Relaxed surfaces of RuFe2Ge7 (I4/mmm)

Miller indices refer to the conventional cell with roughly a = 8.5 Å, c = 8.5 Å. A slab's termination, or an adsorbate's site, needn't be the most stable one. Unless it was free, the lattice is the bulk crystal's, which may come from another functional.

A (112) slab (16 Fe, 56 Ge and 8 Ru atoms, net moment 2.3 μB), relaxed in r2SCAN:
80
Lattice="7.3121 0 0 0 12.0188 0 0 0 28.423" pbc="T T F"
Ge 4.593 0.153 7.516
Ge 6.592 9.393 7.707
Ge 3.464 4.417 8.171
Ge 3.473 7.628 8.266
Ge 1.758 10.207 8.321
Ge 1.699 1.844 8.429
Ru 1.686 6.014 8.437
Fe 4.142 9.998 8.365
Fe 4.031 2.153 8.584
Ge 6.408 6.025 8.636
Ge 6.129 1.573 9.605
Fe 5.447 3.951 9.612
Fe 5.459 8.136 9.559
Ru 0.728 11.987 9.616
Ge 3.216 0.03 9.681
Ge 0.707 4.007 9.66
Ge 0.678 7.957 9.678
Ge 5.888 10.559 9.922
Ge 4.815 6.076 10.724
Ge 3.462 3.008 10.828
Ge 2.255 5.984 10.846
Ge 3.523 8.961 10.83
Ge 1.105 1.543 11.646
Ge 1.14 10.456 11.621
Ru 6.418 0.018 11.816
Fe 1.514 3.943 11.947
Ge 6.439 4.061 11.87
Ge 6.417 8.001 11.868
Fe 1.516 8.075 11.926
Ge 3.904 0.008 12.065
Fe 3.008 2.069 13.021
Ge 0.692 6.024 12.965
Fe 3.024 9.94 13.012
Ge 5.473 1.98 13.125
Ru 5.481 6.022 13.131
Ge 5.473 10.061 13.135
Ge 3.412 4.435 13.331
Ge 3.409 7.578 13.338
Ge 1.03 2.994 14.224
Ge 1.034 9.025 14.199
Ge 2.318 12.008 14.157
Ge 7.059 0.011 14.266
Ge 5.968 4.441 15.085
Ge 5.965 7.584 15.092
Ge 3.904 1.958 15.288
Ru 3.895 5.997 15.292
Ge 3.904 10.039 15.298
Fe 6.353 2.079 15.411
Fe 6.368 9.95 15.402
Ge 1.373 5.995 15.458
Ge 5.473 12.011 16.358
Fe 0.548 3.944 16.497
Fe 0.551 8.076 16.476
Ge 2.959 4.018 16.555
Ge 2.938 7.958 16.553
Ru 2.958 12.001 16.607
Ge 0.924 1.563 16.802
Ge 0.96 10.476 16.777
Ge 5.854 3.058 17.593
Ge 7.122 6.035 17.577
Ge 5.914 9.011 17.595
Ge 4.561 5.942 17.699
Ge 3.488 1.459 18.501
Ge 1.386 4.062 18.745
Ge 6.161 11.988 18.742
Ru 1.337 0.032 18.807
Ge 1.358 8.012 18.763
Fe 3.93 8.068 18.811
Ge 3.247 10.446 18.818
Fe 3.917 3.882 18.864
Ge 2.968 5.994 19.787
Fe 5.346 9.866 19.839
Ru 0.378 6.005 19.986
Ge 0.366 10.174 19.994
Ge 0.306 1.812 20.102
Fe 5.234 2.02 20.058
Ge 5.903 4.391 20.157
Ge 5.913 7.602 20.252
Ge 2.784 2.626 20.716
Ge 4.784 11.866 20.907

A (101) slab (16 Fe, 56 Ge and 8 Ru atoms, net moment 4 μB), relaxed in r2SCAN:
80
Lattice="7.3121 0 0 -2.3441 13.8717 0 0 0 26.4307" pbc="T T F"
Ge 6.037 7.071 7.412
Ge 3.702 10.361 7.408
Fe 3.115 2.34 8.205
Ru 6.485 4.882 8.176
Fe 5.489 9.141 8.172
Ru 1.789 11.512 8.186
Ge 5.635 2.395 8.27
Ge -0.831 11.466 8.315
Ge 4.011 4.654 8.361
Ge 0.689 9.258 8.359
Ge 1.127 0.879 8.864
Ge 1.176 6.05 8.871
Ge 3.581 13.04 8.873
Ge 3.664 7.864 8.966
Fe 6.482 1.089 10.211
Ge 4.087 1.222 10.236
Ge -0.131 3.474 10.19
Fe 3.153 5.896 10.22
Fe 1.631 8.039 10.187
Ge 4.927 10.463 10.227
Ge 0.79 12.682 10.224
Fe -1.696 12.796 10.182
Ge 2.428 3.589 10.272
Ge 5.601 5.756 10.312
Ge -0.798 8.159 10.255
Ge 2.36 10.387 10.307
Ge 1.066 0.832 11.657
Ge 1.172 6.103 11.717
Ge 3.507 7.759 11.709
Ge 3.653 13.03 11.724
Ge 5.682 2.386 12.147
Ge -0.762 11.606 12.136
Ge 4.072 4.656 12.186
Ge 0.82 9.322 12.164
Ru 3.132 2.302 12.275
Fe 6.508 4.669 12.271
Ru 5.612 9.244 12.295
Fe 1.658 11.626 12.283
Ge 1.095 3.556 13.219
Ge 6.095 6.858 13.218
Ge 3.561 10.511 13.213
Ge 1.249 13.812 13.212
Fe 0.686 5.742 14.148
Ru 4.044 8.125 14.136
Ru 1.556 1.194 14.156
Ge -1.728 12.712 14.245
Fe 3.148 12.699 14.16
Ge 6.319 1.111 14.283
Ge 3.106 5.762 14.295
Ge 1.524 8.047 14.267
Ge 6.004 4.339 14.707
Ge -1.163 9.61 14.722
Ge 1.172 11.266 14.714
Ge 3.622 2.665 14.773
Ge -0.016 6.981 16.123
Ge 4.055 11.613 16.119
Ge 4.819 0.023 16.241
Ge 0.602 2.275 16.195
Fe 5.519 2.408 16.22
Fe 4.04 4.573 16.249
Ge 1.554 4.687 16.207
Ge 4.729 6.906 16.204
Ge 3.142 9.21 16.176
Fe 0.713 9.329 16.244
Fe -0.809 11.472 16.21
Ge -0.083 13.779 16.158
Ge -1.32 9.504 17.464
Ge 3.562 2.618 17.566
Ge 6.075 4.329 17.557
Ge 1.168 11.318 17.559
Ge 3.175 5.903 18.116
Ge 1.655 8.111 18.072
Ge -1.667 12.715 18.07
Ge 6.365 1.102 18.16
Fe 1.574 1.157 18.226
Ru 0.555 5.856 18.244
Fe 4.167 8.228 18.258
Ru 3.172 12.486 18.254
Ge 5.954 7.008 19.022
Ge 3.619 10.298 19.019

A (110) slab (16 Fe, 56 Ge and 8 Ru atoms), relaxed in r2SCAN:
80
Lattice="8.5237 0 0 0 11.8834 0 0 0 26.4388" pbc="T T F"
Ge 2.131 8.913 7.467
Ge 6.392 8.913 7.467
Fe 0 8.218 8.116
Fe 4.262 9.608 8.116
Ge 1.308 6.099 8.229
Ge 7.215 6.099 8.229
Ge 2.953 11.727 8.228
Ge 5.571 11.727 8.228
Fe 4.262 1.987 8.26
Fe 0 3.955 8.26
Ge 0 1.606 8.72
Ge 4.262 4.336 8.72
Ge 4.262 7.464 8.835
Ge 0 10.361 8.834
Ru 1.368 0.016 10.2
Ru 7.155 0.016 10.2
Ru 2.893 5.925 10.199
Ru 5.63 5.925 10.199
Ge 2.93 1.944 10.334
Ge 5.594 1.944 10.334
Ge 1.332 3.998 10.334
Ge 7.191 3.998 10.334
Ge 1.333 7.911 10.294
Ge 7.191 7.911 10.294
Ge 2.929 9.915 10.294
Ge 5.594 9.915 10.294
Ge 0 1.516 11.764
Ge 4.262 4.425 11.764
Ge 4.262 7.426 11.765
Ge 0 10.4 11.765
Ge 1.336 5.956 12.231
Ge 7.188 5.956 12.231
Ge 2.926 11.87 12.232
Ge 5.598 11.87 12.232
Fe 4.262 2.044 12.332
Fe 0 3.897 12.332
Fe 0 8.002 12.307
Fe 4.262 9.823 12.308
Ge 2.131 2.971 13.213
Ge 6.393 2.971 13.213
Ge 2.131 8.913 13.225
Ge 6.393 8.913 13.225
Fe 0 2.06 14.131
Fe 4.262 3.881 14.131
Fe 4.262 7.986 14.106
Fe 0 9.839 14.106
Ge 1.336 0.014 14.207
Ge 7.188 0.014 14.207
Ge 2.926 5.928 14.207
Ge 5.598 5.928 14.207
Ge 4.262 1.484 14.674
Ge 0 4.458 14.674
Ge 0 7.458 14.675
Ge 4.262 10.367 14.675
Ge 1.333 1.969 16.145
Ge 7.191 1.969 16.145
Ge 2.929 3.973 16.145
Ge 5.594 3.973 16.145
Ge 2.93 7.885 16.105
Ge 5.594 7.885 16.105
Ge 1.332 9.939 16.104
Ge 7.191 9.939 16.104
Ru 1.368 5.958 16.239
Ru 7.155 5.958 16.239
Ru 2.893 11.867 16.24
Ru 5.63 11.867 16.24
Ge 4.262 1.523 17.604
Ge 0 4.419 17.604
Ge 0 7.548 17.719
Ge 4.262 10.278 17.719
Ge 1.308 0.157 18.21
Ge 7.215 0.157 18.21
Ge 2.953 5.785 18.21
Ge 5.571 5.785 18.21
Fe 4.262 7.929 18.179
Fe 0 9.897 18.178
Fe 0 2.276 18.323
Fe 4.262 3.666 18.323
Ge 2.131 2.971 18.972
Ge 6.392 2.971 18.972

A (310) slab (16 Fe, 56 Ge and 8 Ru atoms, net moment 2 μB), relaxed in r2SCAN with the first 31 atoms held:
80
Lattice="8.5237 0 0 4.2618 13.4073 0 0 0 25.0356" pbc="T T F"
Fe 4.262 2.902 10.704
Ge 2.948 7.272 10.725
Ge 5.576 7.272 10.725
Ge 7.2 11.772 10.763
Ge 9.848 11.772 10.763
Ge 8.524 2.191 10.95
Ge 8.524 8.857 11.026
Fe 8.524 4.556 11.522
Ru 1.358 0.121 11.631
Ru 7.166 0.121 11.631
Fe 4.262 9.093 11.74
Ge 4.262 4.792 12.236
Ge 4.262 11.458 12.312
Ge 2.938 1.877 12.499
Ge 5.586 1.877 12.499
Ge 7.21 6.377 12.536
Ge 9.837 6.377 12.536
Fe 8.524 10.747 12.558
Ge 6.393 9.518 12.963
Ge 10.655 9.518 12.963
Ge 1.324 3.751 13.426
Ge 7.2 3.751 13.426
Fe 8.524 8.289 13.367
Ge 7.21 12.659 13.389
Ge 9.837 12.659 13.389
Ge 4.262 7.578 13.613
Ge 8.524 0.837 13.69
Fe 4.262 9.943 14.185
Ru 2.904 5.508 14.294
Ru 5.62 5.508 14.294
Fe 4.262 1.073 14.404
Fe 8.475 0.221 7.301
Ge 5.748 9.525 7.389
Ge 11.286 9.503 7.385
Ge 6.35 12.385 7.585
Ge 10.635 12.361 7.603
Fe 4.242 11.206 8.025
Ge 1.259 2.122 8.075
Ge 7.163 2.155 8.117
Ge 4.596 3.306 8.327
Ge 2.714 6.284 8.282
Ge 5.805 6.304 8.252
Ge 8.524 10.237 8.306
Fe 8.503 12.527 8.73
Ru 7.131 8.251 8.948
Ru 9.91 8.245 8.958
Ge 8.525 6.197 9.094
Fe 8.543 3.879 9.26
Ge 4.27 12.957 9.607
Ge 2.929 1.002 9.806
Ge 5.561 0.965 9.841
Fe 4.291 5.379 9.804
Ge 5.612 9.972 9.96
Ge 11.435 9.975 9.956
Ge 2.254 4.105 10.177
Ge 6.324 4.173 10.332
Ge 8.523 10.24 14.942
Ge 7.194 7.261 15.087
Ge 9.853 7.261 15.085
Fe 8.527 2.69 15.212
Ge 4.262 3.616 15.225
Ge 5.63 11.738 15.167
Ge 11.417 11.74 15.166
Ge 2.022 1.427 15.747
Ge 6.51 1.432 15.758
Ge 5.66 9.161 15.97
Ge 11.385 9.162 15.968
Fe 8.526 0.172 16.056
Ge 7.18 4.545 16.065
Ge 9.864 4.549 16.065
Ge 4.262 6.673 16.178
Fe 4.265 1.685 16.577
Ru 9.896 10.768 16.949
Fe 8.523 6.419 17.036
Ru 7.15 10.768 16.951
Ge 8.524 12.816 17.027
Ge 8.546 2.129 17.601
Ge 8.523 8.847 17.614
Ge 5.61 12.488 17.694
Ge 11.433 12.493 17.692
